Relaxed structures from a DFT study of N in place of O at the 180° domain wall on (010) in polar orthorhombic (Pca21) HfO2

They can include metastable forms and reference structures, such as a clean host or a free molecule. Learned potentials proposed many of the starting structures, and made any amorphous part.

The defect with the wall at one place (Hf56NO111, charge -1), relaxed in r2SCAN+rVV10:
168
Lattice="5.0433 5.2312 0 -5.0433 5.2312 0 -0.0003 0.0004 35.0607" pbc="T T T"
O 1.193 1.247 0.221
O 1.193 6.479 0.221
O -1.329 6.597 0.221
O 3.714 6.596 0.221
Hf -0.03 2.793 1.157
Hf -2.551 5.049 1.156
Hf 2.492 5.049 1.156
Hf -0.03 8.024 1.157
O 1.844 3.277 2.104
O -0.678 4.563 2.104
O 4.365 4.563 2.104
O 1.844 8.509 2.104
O -0.673 1.94 2.872
O -3.195 5.899 2.872
O 1.848 5.899 2.872
O -0.673 7.171 2.872
Hf -0.012 0.168 3.848
Hf -0.013 5.399 3.848
Hf -2.534 7.669 3.847
Hf 2.509 7.669 3.847
O -1.267 3.84 4.784
O -3.789 3.996 4.784
O 1.254 3.996 4.783
O -1.268 9.071 4.784
O 1.24 1.38 5.2
O -1.282 6.455 5.2
O 3.761 6.455 5.199
O 1.24 6.611 5.2
Hf -0.017 2.781 6.18
Hf -2.536 5.052 6.181
Hf 2.506 5.053 6.178
Hf -0.015 8.012 6.181
O 1.823 3.291 7.132
O -0.696 4.543 7.134
O 4.343 4.541 7.133
O 1.825 8.52 7.133
O -0.714 1.916 7.857
O -3.234 5.915 7.858
O 1.81 5.913 7.86
O -0.71 7.148 7.86
Hf -0.029 0.163 8.867
Hf -0.02 5.393 8.873
Hf -2.547 7.671 8.866
Hf 2.494 7.666 8.871
O -1.27 3.828 9.794
O -3.799 3.998 9.791
O 1.252 3.999 9.804
O -1.275 9.061 9.799
O 1.224 1.384 10.198
O 3.747 6.448 10.205
O -1.296 6.452 10.208
O 1.227 6.61 10.213
Hf -0.024 2.779 11.206
Hf -2.55 5.05 11.186
Hf 2.51 5.041 11.218
Hf -0.027 8.017 11.212
O -0.717 4.543 12.144
O 1.818 8.515 12.135
O 1.787 3.297 12.169
O 4.338 4.54 12.15
O -3.251 5.917 12.84
O -0.752 1.916 12.872
O 1.789 5.914 12.886
O -0.716 7.145 12.887
Hf -0.017 0.204 13.93
Hf -0.043 5.398 13.874
Hf -2.585 7.646 13.92
Hf 2.469 7.668 13.876
O -1.309 3.857 14.807
O 1.221 4.023 14.837
O 1.213 9.178 14.8
O -1.31 9.082 14.855
N 1.219 1.363 15.25
O -1.264 6.463 15.245
O 3.693 6.476 15.241
O 1.214 6.606 15.25
Hf -0.023 2.762 16.162
Hf -2.59 5.09 16.166
Hf 2.471 5.058 16.201
Hf -0.04 8.021 16.192
O 1.805 3.322 17.212
O -0.705 4.573 17.178
O 4.326 4.559 17.186
O 1.787 8.546 17.181
O -0.707 1.943 17.919
O 1.814 5.929 17.925
O -0.707 7.187 17.929
O -3.202 5.904 17.959
Hf -0.02 0.186 18.869
Hf -0.033 5.407 18.856
Hf -2.548 7.68 18.879
Hf 2.497 7.69 18.862
O -1.296 3.857 19.856
O -3.817 4.008 19.858
O 1.224 4.012 19.859
O -1.294 9.091 19.854
O 1.242 1.395 20.284
O -1.275 6.472 20.278
O 3.768 6.474 20.271
O 1.25 6.631 20.271
Hf -0.024 2.8 21.202
Hf -2.544 5.068 21.2
Hf 2.498 5.072 21.196
Hf -0.021 8.027 21.198
O 1.84 3.3 22.186
O -0.685 4.568 22.187
O 4.361 4.568 22.184
O 1.84 8.53 22.187
O -0.68 1.961 22.955
O -3.2 5.903 22.955
O 1.841 5.904 22.953
O -0.678 7.193 22.955
Hf -0.031 0.187 23.889
Hf -0.031 5.42 23.891
Hf -2.552 7.676 23.889
Hf 2.49 7.675 23.89
O 1.194 3.874 24.837
O -1.328 3.987 24.838
O 3.716 3.988 24.838
O 1.193 9.105 24.837
O 1.225 1.378 25.291
O -1.297 6.483 25.291
O 3.746 6.482 25.29
O 1.225 6.609 25.291
Hf -0.077 2.801 26.2
Hf -2.599 5.058 26.2
Hf 2.444 5.058 26.2
Hf -0.078 8.032 26.2
O -1.952 3.288 27.172
O 3.092 3.288 27.172
O 0.571 4.569 27.172
O 0.571 9.8 27.173
O 0.556 1.954 27.944
O -1.966 5.902 27.944
O 3.078 5.902 27.943
O 0.555 7.185 27.944
Hf -0.101 0.18 28.891
Hf -0.101 5.411 28.891
Hf -2.622 7.675 28.89
Hf 2.421 7.675 28.89
O 1.165 3.855 29.846
O -1.357 3.998 29.846
O 3.687 3.998 29.847
O 1.165 9.086 29.847
O 1.161 1.238 30.273
O 1.161 6.469 30.273
O -1.361 6.614 30.273
O 3.683 6.614 30.273
Hf -0.1 2.793 31.218
Hf -2.621 5.059 31.217
Hf 2.422 5.058 31.217
Hf -0.1 8.024 31.218
O -1.964 3.285 32.176
O 3.079 3.285 32.176
O 0.558 4.565 32.176
O 0.558 9.796 32.176
O 0.568 1.951 32.947
O -1.953 5.897 32.947
O 3.09 5.897 32.947
O 0.568 7.182 32.947
Hf -0.078 0.179 33.909
Hf -0.079 5.411 33.909
Hf -2.6 7.667 33.908
Hf 2.443 7.667 33.908
O -1.298 3.861 34.828
O -3.82 3.984 34.829
O 1.223 3.984 34.829
O -1.298 9.092 34.828
